Relaxed structures from a DFT study of interstitial H at the Si core of the basal 30° Shockley partial in SiC (P63mc)

They can include metastable forms and reference structures, such as a clean host or a free molecule. Learned potentials proposed many of the starting structures, and made any amorphous part.

The defect in the dipole's cell (C448HSi448, charge +3), relaxed in r2SCAN:
897
Lattice="19.1785 -20.1684 -0.681 18.2296 20.1684 0.7312 0 0 12.3107" pbc="T T T"
C 20.701 -0.31 0.02
Si 11.868 0.266 0.048
Si 17.142 0.314 0.035
Si 20.798 -2.198 0.14
C 15.397 -0.329 0.09
C 17.269 -17.956 0.182
Si 20.837 -17.331 0.191
C 20.887 -15.441 0.246
C 20.895 -5.352 0.246
Si 19.097 -4.73 0.232
C 19.046 -2.833 0.162
C 24.357 -2.806 0.166
Si 15.488 -2.218 0.195
C 15.552 -15.433 0.277
Si 19.116 -14.807 0.255
C 19.14 -12.912 0.288
C 24.502 -12.926 0.314
Si 15.588 -12.283 0.321
Si 20.926 -12.29 0.29
C 15.592 -10.402 0.323
C 20.932 -10.397 0.303
Si 17.369 -9.77 0.301
Si 22.713 -9.767 0.326
C 17.362 -7.878 0.285
C 22.705 -7.861 0.322
Si 15.581 -7.259 0.299
Si 20.914 -7.248 0.287
C 15.562 -5.374 0.272
Si 13.78 -4.754 0.312
Si 24.466 -4.72 0.284
C 13.742 -2.862 0.277
Si 10.249 -2.317 0.337
C 13.805 -12.901 0.36
C 10.257 -10.389 0.426
C 26.289 -10.404 0.388
Si 12.037 -9.769 0.374
C 12.033 -7.891 0.355
Si 10.253 -7.281 0.417
Si 26.287 -7.224 0.405
C 10.249 -5.412 0.421
C 26.287 -5.281 0.387
Si 28.072 -9.778 0.454
C 28.07 -7.856 0.483
Si 8.479 -4.782 0.495
C 8.486 -2.905 0.535
C 31.676 -5.35 0.597
Si 29.903 -4.714 0.55
C 29.934 -2.799 0.612
Si 4.999 -2.22 0.649
Si 8.666 0.248 0.592
C 3.219 -2.843 0.664
Si 31.768 -2.195 0.683
C 5.072 -0.326 0.747
C 31.879 -0.296 0.818
Si 3.325 0.313 0.774
Si 35.425 0.324 0.825
Si 30.16 0.357 0.89
C 3.424 2.204 0.871
Si 7.05 2.786 0.938
Si 33.749 2.852 0.949
H 27.25 -2.419 1.036
C 8.847 2.115 0.99
C 30.201 2.246 1.012
C 7.09 4.685 0.996
Si 5.304 5.336 0.964
Si 7.113 7.855 1.042
Si 28.488 2.987 1.137
Si 10.698 5.294 1.123
Si 32.024 5.385 1.061
C 10.691 7.211 1.125
C 28.489 4.83 1.159
Si 26.709 5.435 1.24
C 26.708 7.302 1.232
Si 12.474 7.848 1.207
Si 28.487 7.914 1.17
C 12.467 9.751 1.216
Si 24.925 10.406 1.228
C 24.929 12.283 1.223
C 25 2.256 1.324
C 12.498 4.684 1.26
C 23.182 4.757 1.326
Si 16.074 5.351 1.33
Si 21.398 5.381 1.346
C 16.053 7.247 1.285
C 21.384 7.268 1.311
Si 17.826 7.879 1.306
Si 23.15 7.906 1.286
C 17.819 9.767 1.293
C 23.15 9.78 1.267
Si 14.251 10.386 1.263
Si 19.596 10.403 1.293
C 14.256 12.291 1.282
C 19.604 12.294 1.3
Si 12.479 12.914 1.25
Si 17.83 12.915 1.308
Si 23.159 12.913 1.27
C 17.854 14.806 1.338
C 23.174 14.793 1.3
Si 16.086 15.437 1.336
Si 21.411 15.433 1.336
C 14.341 2.19 1.425
C 19.708 2.218 1.434
Si 12.522 2.785 1.355
Si 17.912 2.841 1.431
Si 23.214 2.878 1.379
C 17.866 4.728 1.361
C 16.131 17.335 1.392
Si 17.927 17.964 1.412
C 23.343 -0.294 1.542
Si 19.801 0.326 1.545
Si 25.053 0.371 1.468
C 17.999 19.86 1.487
C 18.062 -0.32 1.582
Si 14.45 0.3 1.603
C 19.93 -17.959 1.715
Si 18.172 -17.326 1.732
C 16.393 -2.845 1.734
C 21.726 -2.821 1.699
Si 18.143 -2.209 1.691
Si 23.477 -2.175 1.708
C 12.664 -0.351 1.696
C 18.215 -15.439 1.788
Si 16.451 -14.801 1.817
Si 21.794 -14.815 1.795
C 21.818 -12.915 1.827
Si 18.254 -12.288 1.832
C 18.259 -10.4 1.839
Si 20.038 -9.769 1.839
C 14.694 -7.879 1.846
C 20.03 -7.87 1.827
Si 18.245 -7.253 1.818
C 18.225 -5.363 1.783
C 23.582 -5.331 1.824
Si 16.437 -4.738 1.794
Si 21.774 -4.722 1.78
Si 12.827 -2.233 1.808
C 16.47 -12.911 1.851
Si 12.927 -12.268 1.91
Si 23.607 -12.298 1.851
C 12.927 -10.396 1.904
C 23.61 -10.396 1.871
Si 14.703 -9.768 1.865
Si 25.394 -9.77 1.918
C 25.388 -7.85 1.929
Si 12.913 -7.263 1.883
Si 23.596 -7.24 1.865
C 12.894 -5.378 1.867
Si 11.113 -4.755 1.943
Si 9.364 -9.769 1.974
C 9.363 -7.898 1.961
Si 7.589 -7.272 2.022
Si 28.984 -7.255 2.041
C 7.598 -5.399 2.045
Si 27.23 -4.733 1.958
C 11.067 -2.831 1.951
C 29.004 -5.352 2.063
Si 5.839 -4.747 2.104
C 27.373 -2.824 2.058
Si 7.665 -2.257 2.116
Si 32.593 -4.731 2.159
C 5.875 -2.855 2.163
C 32.638 -2.827 2.222
Si 2.35 -2.207 2.213
Si 29.164 -2.18 2.218
C 7.826 -0.366 2.195
Si 34.445 -2.203 2.26
C 2.417 -0.313 2.29
Si 0.668 0.32 2.311
Si 6.025 0.287 2.276
C 29.288 -0.296 2.429
C 34.526 -0.307 2.353
Si 32.784 0.334 2.382
Si 27.648 0.546 2.353
C 6.125 2.175 2.444
Si 4.345 2.819 2.428
C 32.85 2.22 2.483
Si 31.112 2.875 2.548
C 4.394 4.713 2.486
Si 9.78 2.726 2.62
C 9.791 4.645 2.626
C 31.127 4.754 2.606
Si 8.001 5.306 2.56
C 8.008 7.221 2.586
C 27.626 2.364 2.701
Si 29.377 5.43 2.686
C 29.376 7.297 2.702
Si 9.794 7.843 2.654
C 9.79 9.753 2.682
Si 11.576 10.38 2.748
Si 25.856 2.935 2.824
C 25.83 4.794 2.798
Si 13.394 5.328 2.801
Si 24.05 5.408 2.846
C 13.376 7.23 2.762
C 24.044 7.285 2.822
Si 15.154 7.865 2.812
Si 20.491 7.89 2.848
Si 25.816 7.913 2.777
C 15.146 9.758 2.807
C 20.486 9.773 2.831
C 25.816 9.78 2.759
Si 16.927 10.394 2.83
Si 22.261 10.408 2.81
C 11.581 12.288 2.775
C 16.934 12.291 2.842
C 22.268 12.293 2.811
Si 15.159 12.911 2.831
Si 20.496 12.918 2.839
C 11.607 2.136 2.897
C 22.361 2.232 2.938
C 15.192 4.714 2.869
C 20.529 4.738 2.897
Si 18.741 5.365 2.892
C 18.722 7.257 2.852
C 15.183 14.807 2.861
C 20.517 14.803 2.869
Si 18.752 15.436 2.886
C 18.794 17.331 2.942
C 26.075 -0.258 3.018
C 17.039 2.207 2.979
Si 15.236 2.825 2.952
Si 20.57 2.855 2.958
C 15.405 -0.333 3.135
C 20.711 -0.31 3.108
Si 17.146 0.313 3.094
Si 22.446 0.346 3.063
C 19.052 -2.832 3.243
Si 20.808 -2.2 3.221
C 17.271 -17.957 3.262
Si 20.839 -17.332 3.267
C 20.887 -15.442 3.323
Si 19.117 -14.807 3.333
C 15.563 -5.375 3.347
C 20.897 -5.352 3.325
Si 19.1 -4.73 3.311
C 13.742 -2.866 3.333
C 24.461 -2.792 3.258
Si 15.488 -2.221 3.26
Si 26.238 -2.133 3.337
Si 11.79 0.255 3.296
C 15.553 -15.433 3.356
C 13.806 -12.902 3.438
C 19.14 -12.913 3.366
C 24.499 -12.924 3.392
Si 15.588 -12.283 3.397
Si 20.927 -12.291 3.368
C 15.592 -10.402 3.398
C 20.932 -10.397 3.381
Si 17.369 -9.771 3.378
Si 22.713 -9.768 3.404
C 12.033 -7.892 3.433
C 17.362 -7.878 3.361
C 22.706 -7.861 3.399
Si 15.581 -7.259 3.376
Si 20.915 -7.248 3.365
Si 13.781 -4.756 3.384
Si 24.483 -4.706 3.361
C 10.257 -10.39 3.505
C 26.288 -10.406 3.466
Si 12.037 -9.77 3.45
Si 28.073 -9.782 3.533
Si 10.253 -7.283 3.485
Si 26.287 -7.239 3.484
C 10.248 -5.415 3.491
C 26.286 -5.323 3.46
C 28.071 -7.865 3.56
Si 8.476 -4.788 3.584
Si 29.922 -4.731 3.637
C 8.474 -2.916 3.646
Si 10.228 -2.315 3.598
C 31.689 -5.361 3.679
C 3.219 -2.843 3.735
C 30.001 -2.825 3.731
Si 5 -2.22 3.718
Si 31.796 -2.198 3.785
C 5.081 -0.326 3.791
Si 3.33 0.313 3.832
Si 8.593 0.263 3.841
C 31.885 -0.298 3.914
Si 35.429 0.323 3.909
C 3.427 2.203 3.946
Si 30.164 0.366 3.95
Si 7.036 2.802 4.022
Si 33.751 2.852 4.028
Si 5.3 5.341 4.042
C 8.812 2.139 4.086
C 30.222 2.243 4.094
C 7.082 4.695 4.075
Si 32.026 5.383 4.139
Si 7.112 7.853 4.12
C 10.218 -0.506 4.16
Si 28.51 2.951 4.2
C 28.487 4.803 4.242
Si 10.699 5.294 4.197
C 10.691 7.21 4.202
Si 28.487 7.913 4.25
C 12.503 4.688 4.331
Si 26.712 5.427 4.316
C 26.71 7.295 4.31
Si 12.474 7.847 4.286
C 12.468 9.749 4.297
C 23.15 9.779 4.344
Si 14.253 10.384 4.341
Si 24.926 10.406 4.305
C 24.93 12.284 4.299
Si 12.484 12.907 4.329
Si 23.159 12.913 4.345
C 25.007 2.268 4.395
Si 12.535 2.796 4.426
C 17.865 4.726 4.439
C 23.185 4.757 4.402
Si 16.073 5.349 4.408
Si 21.399 5.381 4.422
C 16.052 7.246 4.363
C 21.385 7.268 4.389
Si 17.826 7.878 4.384
Si 23.152 7.904 4.362
C 17.819 9.766 4.371
Si 19.596 10.402 4.371
C 14.26 12.287 4.361
C 19.605 12.294 4.378
Si 17.831 12.915 4.386
C 17.855 14.805 4.417
C 23.174 14.794 4.373
Si 16.088 15.435 4.416
Si 21.412 15.433 4.411
Si 25.113 0.397 4.509
C 14.357 2.192 4.496
C 19.705 2.217 4.511
Si 17.909 2.839 4.508
Si 23.215 2.88 4.452
C 16.134 17.334 4.475
Si 17.929 17.964 4.492
C 23.396 -0.292 4.618
Si 19.794 0.325 4.623
C 18.002 19.859 4.57
C 18.046 -0.318 4.66
Si 14.534 0.299 4.664
C 19.934 -17.96 4.794
Si 18.174 -17.327 4.811
C 16.383 -2.841 4.812
C 21.744 -2.818 4.773
Si 18.138 -2.208 4.767
Si 23.51 -2.186 4.767
C 12.847 -0.366 4.752
C 18.216 -15.439 4.866
Si 16.452 -14.801 4.896
Si 21.791 -14.812 4.873
C 16.47 -12.911 4.929
C 21.817 -12.914 4.905
Si 18.254 -12.288 4.91
Si 23.606 -12.299 4.929
C 18.259 -10.4 4.916
C 23.609 -10.398 4.949
Si 14.708 -9.774 4.943
Si 20.038 -9.769 4.916
C 14.705 -7.893 4.924
C 20.029 -7.87 4.904
Si 18.243 -7.253 4.895
Si 23.597 -7.239 4.942
C 12.927 -5.418 4.944
C 18.222 -5.363 4.86
C 23.587 -5.333 4.898
Si 16.433 -4.737 4.872
Si 21.782 -4.721 4.855
C 27.208 -2.739 4.927
Si 12.871 -2.26 4.882
Si 12.926 -12.27 4.988
C 12.927 -10.397 4.982
Si 25.393 -9.773 4.997
C 9.365 -7.889 5.04
C 25.387 -7.857 5.008
Si 12.929 -7.283 4.96
Si 11.153 -4.835 5.018
Si 27.195 -4.687 5
C 11.167 -3.007 5.02
Si 9.365 -9.765 5.052
Si 7.588 -7.273 5.101
Si 28.971 -7.244 5.117
C 7.59 -5.404 5.125
C 28.98 -5.327 5.136
Si 5.829 -4.753 5.183
Si 32.597 -4.733 5.241
C 5.843 -2.868 5.242
Si 7.602 -2.25 5.198
Si 29.045 -2.188 5.215
C 32.654 -2.83 5.314
Si 2.358 -2.208 5.292
Si 34.451 -2.204 5.346
C 7.614 -0.357 5.295
C 2.437 -0.312 5.367
C 29.185 -0.278 5.435
C 34.526 -0.307 5.438
Si 0.678 0.319 5.39
Si 5.929 0.304 5.367
Si 32.785 0.336 5.46
C 6.1 2.189 5.524
Si 4.335 2.831 5.508
C 32.854 2.221 5.565
Si 31.119 2.879 5.625
C 4.388 4.721 5.564
Si 8.003 5.307 5.637
Si 27.626 0.544 5.748
Si 9.799 2.739 5.687
C 9.797 4.652 5.703
C 31.128 4.753 5.685
C 8.009 7.22 5.664
Si 9.794 7.841 5.733
C 27.603 2.337 5.771
Si 29.376 5.422 5.761
C 13.375 7.228 5.841
C 29.375 7.291 5.779
C 9.789 9.751 5.761
C 25.817 9.781 5.836
Si 11.573 10.383 5.826
C 10.243 -0.514 5.899
Si 25.829 2.943 5.907
C 15.19 4.713 5.95
C 25.828 4.794 5.878
Si 13.392 5.324 5.882
Si 24.047 5.41 5.924
C 18.722 7.257 5.929
C 24.044 7.286 5.9
Si 15.154 7.864 5.891
Si 20.491 7.891 5.925
Si 25.817 7.913 5.854
C 15.145 9.758 5.887
C 20.487 9.773 5.908
Si 16.927 10.393 5.908
Si 22.261 10.408 5.887
C 11.573 12.296 5.852
C 16.935 12.291 5.921
C 22.269 12.294 5.889
Si 15.159 12.91 5.909
Si 20.497 12.918 5.917
C 15.185 14.805 5.941
C 20.519 14.804 5.947
C 11.638 2.155 5.957
C 22.363 2.234 6.011
Si 15.231 2.824 6.032
Si 20.569 2.855 6.033
C 20.529 4.739 5.973
Si 18.741 5.365 5.969
Si 18.754 15.437 5.965
C 18.798 17.332 6.021
Si 22.457 0.346 6.128
C 17.035 2.208 6.059
C 15.395 -0.329 6.244
C 20.719 -0.309 6.174
C 26.067 -0.262 6.151
Si 11.867 0.266 6.203
Si 17.14 0.314 6.189
C 17.271 -17.956 6.341
Si 20.838 -17.331 6.347
C 19.054 -2.831 6.315
C 24.451 -2.792 6.345
Si 15.487 -2.218 6.349
Si 20.812 -2.198 6.288
C 15.553 -15.433 6.435
C 20.887 -15.441 6.402
Si 19.117 -14.807 6.411
C 19.141 -12.912 6.443
Si 20.927 -12.291 6.446
C 17.361 -7.878 6.44
Si 20.916 -7.247 6.441
C 15.562 -5.375 6.427
C 20.898 -5.351 6.399
Si 19.101 -4.729 6.385
Si 24.476 -4.706 6.438
C 13.741 -2.862 6.431
Si 26.232 -2.168 6.386
C 13.806 -12.902 6.516
C 24.501 -12.927 6.47
Si 15.588 -12.283 6.477
C 15.592 -10.402 6.479
C 20.932 -10.397 6.458
C 26.289 -10.406 6.544
Si 12.037 -9.77 6.529
Si 17.369 -9.771 6.456
Si 22.713 -9.768 6.481
C 12.033 -7.892 6.511
C 22.706 -7.861 6.476
Si 15.58 -7.259 6.454
C 26.281 -5.309 6.527
Si 13.779 -4.754 6.467
Si 10.248 -2.316 6.492
C 10.257 -10.39 6.581
Si 28.072 -9.779 6.61
C 28.068 -7.86 6.637
Si 10.253 -7.281 6.572
Si 26.285 -7.231 6.555
C 10.249 -5.412 6.576
Si 8.479 -4.782 6.651
Si 29.9 -4.714 6.703
C 8.486 -2.905 6.69
Si 8.666 0.248 6.747
C 31.673 -5.349 6.754
C 3.22 -2.843 6.82
C 29.934 -2.797 6.763
Si 4.999 -2.22 6.805
Si 31.759 -2.199 6.843
C 5.073 -0.326 6.903
Si 3.326 0.313 6.93
C 31.848 -0.297 6.975
Si 35.427 0.324 6.987
Si 30.136 0.38 7.027
C 3.425 2.203 7.027
C 8.847 2.115 7.145
Si 7.051 2.786 7.093
Si 33.751 2.852 7.108
Si 5.304 5.336 7.119
C 30.209 2.248 7.168
C 7.09 4.685 7.152
Si 32.026 5.384 7.218
Si 7.112 7.854 7.198
Si 28.503 2.953 7.296
C 28.478 4.798 7.316
Si 10.698 5.294 7.279
C 10.691 7.21 7.282
Si 28.487 7.913 7.326
C 12.498 4.684 7.415
Si 26.705 5.431 7.397
C 16.053 7.247 7.441
C 26.709 7.297 7.387
Si 12.473 7.849 7.363
Si 23.15 7.906 7.44
C 12.466 9.752 7.374
C 17.819 9.767 7.449
C 23.15 9.779 7.421
Si 14.251 10.387 7.419
Si 19.596 10.403 7.448
Si 24.925 10.406 7.382
C 14.254 12.291 7.438
C 24.929 12.282 7.378
Si 12.477 12.915 7.405
Si 23.159 12.913 7.425
C 24.995 2.275 7.477
Si 12.522 2.785 7.511
Si 23.203 2.886 7.53
C 17.865 4.728 7.516
C 23.18 4.761 7.48
Si 16.074 5.351 7.485
Si 21.395 5.384 7.5
C 21.384 7.269 7.466
Si 17.826 7.879 7.461
C 19.605 12.294 7.455
Si 17.83 12.915 7.464
C 17.855 14.805 7.495
C 23.174 14.793 7.456
Si 16.088 15.436 7.495
Si 21.412 15.433 7.492
Si 25.081 0.406 7.615
C 14.341 2.19 7.58
C 19.705 2.219 7.585
Si 17.91 2.842 7.584
C 16.137 17.333 7.557
Si 17.93 17.964 7.572
C 18.001 19.86 7.647
C 18.058 -0.32 7.731
C 23.373 -0.289 7.695
Si 19.797 0.327 7.691
C 21.731 -2.818 7.85
Si 18.141 -2.209 7.839
Si 23.491 -2.182 7.836
Si 14.449 0.3 7.757
C 19.931 -17.958 7.872
Si 18.173 -17.325 7.889
C 18.216 -15.438 7.944
C 18.225 -5.364 7.935
Si 16.437 -4.739 7.948
Si 21.776 -4.721 7.931
C 16.391 -2.845 7.887
C 12.663 -0.351 7.851
Si 16.452 -14.8 7.974
Si 21.794 -14.815 7.95
C 16.471 -12.911 8.006
C 21.819 -12.915 7.983
Si 18.254 -12.288 7.987
Si 23.607 -12.298 8.006
C 18.259 -10.4 7.994
C 23.609 -10.397 8.026
Si 14.703 -9.768 8.02
Si 20.038 -9.769 7.994
C 14.694 -7.88 8.002
C 20.03 -7.871 7.981
Si 12.912 -7.263 8.038
Si 18.245 -7.253 7.972
Si 23.595 -7.24 8.019
C 12.894 -5.378 8.022
C 23.581 -5.333 7.976
C 27.197 -2.744 7.983
Si 12.826 -2.233 7.963
Si 12.925 -12.27 8.065
C 12.926 -10.398 8.06
Si 9.364 -9.768 8.129
Si 25.393 -9.769 8.073
C 9.362 -7.897 8.116
C 25.387 -7.851 8.083
Si 11.112 -4.755 8.099
Si 27.187 -4.689 8.072
C 11.066 -2.831 8.106
Si 7.589 -7.271 8.177
Si 28.969 -7.238 8.193
C 7.598 -5.399 8.2
C 28.974 -5.319 8.211
Si 5.839 -4.747 8.26
Si 32.586 -4.727 8.315
C 5.876 -2.855 8.318
Si 7.665 -2.257 8.272
Si 29.024 -2.184 8.284
C 32.626 -2.823 8.38
Si 2.352 -2.207 8.37
Si 34.437 -2.202 8.418
C 7.826 -0.366 8.35
C 2.418 -0.312 8.447
Si 6.026 0.287 8.432
C 29.147 -0.271 8.509
C 34.509 -0.305 8.509
Si 0.67 0.321 8.467
Si 32.762 0.337 8.537
C 6.125 2.175 8.599
C 32.844 2.221 8.641
Si 4.345 2.82 8.583
C 4.394 4.714 8.642
Si 31.11 2.879 8.711
Si 8.001 5.306 8.715
C 8.008 7.221 8.742
Si 9.78 2.726 8.775
C 9.791 4.645 8.782
C 31.124 4.754 8.761
Si 29.372 5.423 8.843
Si 9.794 7.844 8.81
C 9.788 9.754 8.839
Si 27.601 0.553 8.896
C 27.589 2.344 8.859
C 13.376 7.231 8.918
C 29.373 7.291 8.853
Si 25.815 7.914 8.932
C 25.815 9.78 8.913
Si 11.571 10.386 8.903
C 11.57 12.3 8.93
Si 25.817 2.954 8.99
C 15.191 4.714 9.024
C 25.823 4.802 8.956
Si 13.394 5.328 8.956
Si 18.738 5.367 9.047
Si 24.042 5.414 9.003
C 18.721 7.258 9.007
C 24.042 7.288 8.978
Si 15.154 7.866 8.968
Si 20.49 7.892 9.003
C 15.144 9.76 8.964
C 20.486 9.774 8.986
Si 16.926 10.395 8.985
Si 22.261 10.408 8.965
C 16.932 12.293 8.998
C 22.268 12.293 8.966
Si 15.155 12.913 8.987
Si 20.497 12.918 8.995
C 15.177 14.809 9.017
C 20.518 14.803 9.025
Si 18.753 15.436 9.043
C 11.607 2.136 9.053
C 17.038 2.207 9.133
C 22.351 2.239 9.088
Si 15.235 2.825 9.107
Si 20.562 2.858 9.11
C 20.525 4.741 9.051
C 18.797 17.331 9.1
C 20.696 -0.309 9.247
C 26.026 -0.253 9.21
Si 17.145 0.313 9.245
Si 22.425 0.352 9.2
C 15.404 -0.334 9.288
C 17.268 -17.955 9.416
Si 20.84 -17.332 9.423
C 19.041 -2.834 9.392
C 24.428 -2.789 9.418
Si 15.488 -2.221 9.414
Si 20.79 -2.198 9.359
Si 26.201 -2.148 9.406
C 15.552 -15.432 9.51
C 20.888 -15.441 9.479
Si 19.117 -14.807 9.488
C 19.141 -12.912 9.521
C 24.5 -12.923 9.547
Si 20.927 -12.29 9.523
C 20.932 -10.397 9.536
Si 17.369 -9.77 9.533
C 17.362 -7.878 9.516
Si 15.581 -7.259 9.531
Si 20.914 -7.249 9.518
C 15.563 -5.375 9.501
C 20.894 -5.353 9.476
Si 13.781 -4.756 9.539
Si 19.097 -4.731 9.463
Si 24.468 -4.709 9.515
C 13.742 -2.866 9.488
Si 11.791 0.255 9.452
C 13.805 -12.901 9.592
Si 15.588 -12.283 9.552
C 15.592 -10.402 9.553
C 26.288 -10.403 9.622
Si 12.037 -9.769 9.605
Si 22.713 -9.768 9.558
C 12.033 -7.891 9.588
C 22.705 -7.862 9.553
Si 10.253 -7.282 9.64
Si 26.283 -7.228 9.632
C 10.248 -5.415 9.647
C 26.277 -5.303 9.604
C 10.257 -10.388 9.658
Si 28.072 -9.776 9.687
C 28.067 -7.855 9.714
Si 8.476 -4.788 9.739
C 31.667 -5.344 9.831
Si 29.892 -4.704 9.781
C 8.474 -2.916 9.801
C 29.914 -2.785 9.842
Si 10.228 -2.315 9.753
C 3.221 -2.843 9.891
Si 5.001 -2.22 9.874
Si 31.746 -2.192 9.92
C 5.082 -0.326 9.946
Si 3.331 0.313 9.987
Si 8.593 0.263 9.996
C 31.828 -0.291 10.054
Si 35.424 0.325 10.06
Si 30.105 0.386 10.143
C 3.428 2.203 10.101
C 8.812 2.139 10.241
C 30.195 2.255 10.248
Si 7.036 2.802 10.178
Si 33.748 2.853 10.184
C 7.082 4.695 10.231
Si 5.301 5.341 10.197
C 10.218 -0.506 10.316
Si 32.025 5.384 10.295
Si 7.112 7.855 10.276
Si 28.481 2.958 10.396
C 28.478 4.807 10.393
Si 10.7 5.294 10.353
C 10.691 7.211 10.357
Si 12.474 7.849 10.44
Si 28.486 7.915 10.403
C 24.978 2.287 10.548
C 12.504 4.688 10.486
Si 26.705 5.434 10.478
C 16.052 7.246 10.518
C 21.382 7.271 10.544
C 26.707 7.3 10.465
Si 17.826 7.879 10.539
Si 23.149 7.907 10.519
C 12.465 9.754 10.451
C 17.818 9.767 10.526
C 23.15 9.781 10.499
Si 14.25 10.388 10.496
Si 19.596 10.403 10.526
Si 24.925 10.407 10.46
C 14.252 12.294 10.516
C 19.604 12.295 10.533
C 24.93 12.284 10.454
Si 12.474 12.919 10.483
Si 17.83 12.916 10.542
Si 23.159 12.913 10.5
C 23.175 14.794 10.528
Si 12.535 2.796 10.582
Si 23.195 2.892 10.608
C 17.864 4.727 10.594
C 23.175 4.765 10.558
Si 16.072 5.35 10.563
Si 21.393 5.386 10.578
C 17.853 14.806 10.572
Si 16.085 15.437 10.57
Si 21.412 15.434 10.567
C 16.131 17.335 10.628
Si 17.927 17.964 10.647
C 23.331 -0.281 10.749
Si 25.032 0.426 10.663
C 14.358 2.192 10.652
C 19.704 2.218 10.666
Si 17.908 2.839 10.664
C 17.998 19.86 10.723
C 18.041 -0.319 10.813
Si 14.535 0.299 10.82
Si 19.787 0.325 10.773
C 19.933 -17.959 10.948
C 21.699 -2.824 10.92
Si 18.134 -2.208 10.921
Si 23.424 -2.169 10.877
C 12.848 -0.366 10.907
Si 18.173 -17.326 10.965
C 18.215 -15.438 11.021
Si 21.791 -14.811 11.029
C 18.221 -5.363 11.015
Si 16.432 -4.737 11.027
Si 21.77 -4.727 11.009
C 16.381 -2.842 10.967
C 27.178 -2.73 11.046
Si 12.872 -2.26 11.037
Si 16.451 -14.8 11.051
C 16.47 -12.91 11.084
C 21.817 -12.912 11.061
Si 12.926 -12.267 11.142
Si 18.254 -12.287 11.065
Si 23.607 -12.297 11.085
C 12.928 -10.395 11.137
C 18.259 -10.4 11.072
C 23.61 -10.395 11.105
Si 14.708 -9.773 11.098
Si 20.038 -9.769 11.072
C 14.705 -7.892 11.079
C 20.029 -7.87 11.059
Si 12.93 -7.283 11.115
Si 18.243 -7.253 11.05
Si 23.594 -7.242 11.096
C 12.928 -5.417 11.099
C 23.579 -5.337 11.054
Si 9.366 -9.765 11.207
Si 25.394 -9.767 11.153
C 9.365 -7.889 11.195
C 25.389 -7.844 11.164
Si 11.153 -4.835 11.173
Si 27.18 -4.684 11.153
C 11.168 -3.007 11.176
Si 7.588 -7.273 11.256
Si 28.967 -7.234 11.271
C 7.59 -5.404 11.28
C 28.969 -5.31 11.29
Si 5.829 -4.753 11.338
Si 32.587 -4.727 11.39
C 5.843 -2.868 11.398
C 32.63 -2.824 11.449
Si 2.358 -2.207 11.446
Si 7.602 -2.25 11.354
Si 29.029 -2.145 11.383
Si 34.438 -2.202 11.49
C 7.614 -0.357 11.451
C 2.436 -0.312 11.521
Si 0.677 0.319 11.542
Si 5.929 0.304 11.523
C 29.142 -0.254 11.634
C 34.515 -0.305 11.579
Si 32.773 0.339 11.609
C 6.101 2.189 11.68
C 32.844 2.223 11.714
Si 4.335 2.832 11.663
C 4.388 4.721 11.72
Si 9.799 2.739 11.843
Si 31.106 2.879 11.788
C 31.124 4.756 11.838
Si 8.003 5.307 11.792
C 8.009 7.222 11.82
C 27.582 2.377 11.93
C 9.797 4.652 11.858
Si 29.375 5.433 11.916
C 29.376 7.299 11.929
Si 9.794 7.843 11.888
C 9.788 9.755 11.915
C 25.818 4.804 12.035
Si 13.392 5.324 12.037
C 13.375 7.228 11.995
Si 15.153 7.865 12.045
Si 25.814 7.916 12.01
C 15.144 9.76 12.04
C 25.816 9.783 11.991
Si 11.571 10.387 11.981
Si 22.261 10.409 12.043
C 11.569 12.303 12.008
C 22.269 12.295 12.044
Si 25.933 -2.024 12.15
C 10.244 -0.514 12.055
C 11.638 2.154 12.112
Si 25.826 2.949 12.063
C 15.19 4.713 12.105
C 20.527 4.74 12.129
Si 18.74 5.366 12.125
Si 24.043 5.415 12.081
C 18.721 7.258 12.085
C 24.041 7.29 12.055
Si 20.49 7.892 12.081
C 20.486 9.774 12.064
Si 16.926 10.395 12.063
C 16.932 12.292 12.075
Si 15.156 12.913 12.064
Si 20.497 12.918 12.072
C 15.178 14.809 12.093
C 20.519 14.804 12.102
Si 18.753 15.437 12.119
C 25.913 -0.226 12.192
C 17.037 2.207 12.216
C 22.357 2.236 12.171
Si 15.232 2.824 12.188
Si 20.566 2.856 12.191
C 18.798 17.332 12.175
Si 22.431 0.348 12.285
Si 27.586 0.568 12.28
